Relaxed structures: I41/amd Sn(110) on I4/m Ti5Te4(110)

8 cells of Sn(110) on 4 of Ti5Te4(110), with [1-1-1] along [1-13]; the film is strained by +3.0% and −0.9% in the plane and −0.7% along its normal. The learned potential PET-MAD placed the film on the substrate, for up to three pairs of terminations. DFT then relaxed up to 6 Å on each side of the interface, with the rest of the substrate held and the rest of the film rigid, and the same atoms of each slab alone.

The interface (Sn48Te32Ti40), relaxed in r2SCAN+rVV10:
120
Lattice="5.6065 7.1785 0 -9.3441 7.1785 0 0 0 38.4" pbc="T T F"
Te -5.607 5.594 6.884
Te -1.87 5.594 6.884
Te 1.868 5.594 6.884
Te -3.739 12.773 6.884
Ti -7.478 7.562 7.408
Ti -3.74 7.562 7.408
Ti -0.002 7.562 7.408
Ti 3.735 7.562 7.408
Te -0.001 2.398 7.666
Te -5.607 9.577 7.666
Te -1.87 9.577 7.666
Te 1.868 9.577 7.666
Ti -3.737 4.888 8.857
Ti 0.001 4.888 8.857
Ti 3.739 4.888 8.857
Ti -1.868 12.067 8.857
Ti -5.607 7.144 9.371
Ti -1.87 7.144 9.371
Ti 1.868 7.144 9.371
Ti -3.738 14.322 9.371
Ti -1.868 2.22 9.741
Ti -7.475 9.398 9.741
Ti -3.737 9.398 9.741
Ti 0.001 9.398 9.741
Te -5.607 4.724 10.918
Te -1.869 4.724 10.918
Te 1.868 4.724 10.918
Te -3.738 11.903 10.918
Ti -7.475 6.724 11.532
Ti -3.738 6.724 11.532
Ti 0 6.724 11.532
Ti 3.738 6.724 11.532
Te 0 1.59 11.734
Te -5.606 8.768 11.734
Te -1.869 8.768 11.734
Te 1.869 8.768 11.734
Te -3.738 5.589 14.065
Te 0 5.589 14.065
Te 3.738 5.589 14.065
Te -1.869 12.767 14.065
Ti 0 0.455 14.267
Ti -5.606 7.633 14.267
Ti -1.869 7.633 14.267
Ti 1.869 7.633 14.267
Te -1.877 2.408 14.894
Te 1.856 2.411 14.902
Te -3.731 9.6 14.901
Te 0.005 9.602 14.911
Ti -1.871 4.947 16.016
Ti 1.867 4.948 16.02
Ti -5.579 4.988 16.048
Ti -3.733 12.161 16.02
Ti -7.462 7.165 16.472
Ti -3.672 7.174 16.507
Ti 0 7.154 16.514
Ti 3.681 7.154 16.504
Ti -0.057 2.137 16.937
Ti -5.602 9.38 16.915
Ti -1.857 9.448 16.935
Ti 1.872 9.399 16.936
Te -0.016 4.665 18.033
Te -5.613 11.903 18.029
Te -1.867 11.979 18.031
Te -3.701 4.743 18.072
Ti 1.743 6.626 18.818
Ti -1.799 6.688 18.776
Te -7.464 8.683 18.849
Ti -5.494 6.637 18.924
Te -3.717 8.803 18.89
Te 0.002 8.809 18.899
Te -1.925 1.491 18.966
Ti -3.793 13.802 18.956
Sn -0.427 11.642 20.998
Sn -0.116 6.2 21.235
Sn -3.496 11.891 21.204
Sn 2.823 5.49 21.253
Sn -3.098 6.645 21.358
Sn 0.238 0.814 21.608
Sn -6.01 7.564 21.611
Sn -3.442 3.074 21.659
Sn 1.469 3.376 23.093
Sn -4.838 9.899 23.186
Sn 0.918 8.085 23.308
Sn -1.397 4.407 23.383
Sn -2.054 8.758 23.356
Sn 3.792 7.1 23.562
Sn -4.687 5.281 23.66
Sn -7.87 6.053 23.655
Sn 1.277 5.667 25.318
Sn -1.812 6.607 25.415
Sn -4.86 7.693 25.422
Sn -7.859 8.487 25.399
Sn -4.997 11.968 25.397
Sn -1.482 2.146 25.468
Sn 1.105 10.119 25.509
Sn -1.881 10.938 25.481
Sn -0.141 3.934 27.472
Sn -3.178 4.831 27.472
Sn -6.214 5.728 27.472
Sn 2.663 7.523 27.472
Sn -0.374 8.42 27.472
Sn -3.411 9.318 27.472
Sn -6.448 10.215 27.472
Sn -3.645 13.804 27.472
Sn -0.019 1.688 29.601
Sn -3.056 2.585 29.601
Sn 2.785 5.277 29.601
Sn -0.252 6.174 29.601
Sn -3.289 7.071 29.601
Sn -6.326 7.969 29.601
Sn -0.486 10.661 29.601
Sn -3.523 11.558 29.601
Sn 1.38 3.483 31.534
Sn -1.657 4.38 31.534
Sn -4.694 5.278 31.534
Sn -7.731 6.175 31.534
Sn 4.183 7.072 31.534
Sn 1.146 7.969 31.534
Sn -1.891 8.867 31.534
Sn -4.927 9.764 31.534

The strained slab of I41/amd Sn(110) alone (Sn48), relaxed in r2SCAN+rVV10:
48
Lattice="5.6065 7.1785 0 -9.3441 7.1785 0 0 0 24" pbc="T T F"
Sn -0.623 2.21 6.936
Sn -3.662 3.114 6.936
Sn 2.179 5.801 6.937
Sn -0.858 6.701 6.936
Sn -3.896 7.595 6.936
Sn -6.933 8.491 6.935
Sn -1.093 11.186 6.935
Sn -4.13 12.083 6.938
Sn 1.336 3.638 8.812
Sn -1.699 4.537 8.812
Sn -4.739 5.434 8.814
Sn -7.776 6.33 8.813
Sn 4.138 7.228 8.815
Sn 1.103 8.127 8.812
Sn -1.936 9.024 8.812
Sn -4.973 9.919 8.813
Sn 1.121 1.501 10.97
Sn -1.916 2.4 10.97
Sn 3.925 5.09 10.97
Sn 0.888 5.989 10.969
Sn -2.149 6.884 10.968
Sn -5.186 7.784 10.971
Sn 0.654 10.474 10.97
Sn -2.383 11.371 10.97
Sn -0.185 3.975 13.002
Sn -3.222 4.872 13.002
Sn -6.259 5.769 13.002
Sn 2.618 7.564 13.002
Sn -0.419 8.461 13.002
Sn -3.456 9.359 13.002
Sn -6.492 10.256 13.002
Sn -3.689 13.845 13.002
Sn -0.063 1.729 15.131
Sn -3.1 2.626 15.131
Sn 2.74 5.318 15.131
Sn -0.297 6.215 15.131
Sn -3.334 7.113 15.131
Sn -6.371 8.01 15.131
Sn -0.531 10.702 15.131
Sn -3.567 11.599 15.131
Sn 1.335 3.524 17.063
Sn -1.702 4.421 17.063
Sn -4.738 5.319 17.063
Sn -7.775 6.216 17.063
Sn 4.139 7.113 17.063
Sn 1.102 8.011 17.063
Sn -1.935 8.908 17.063
Sn -4.972 9.805 17.063
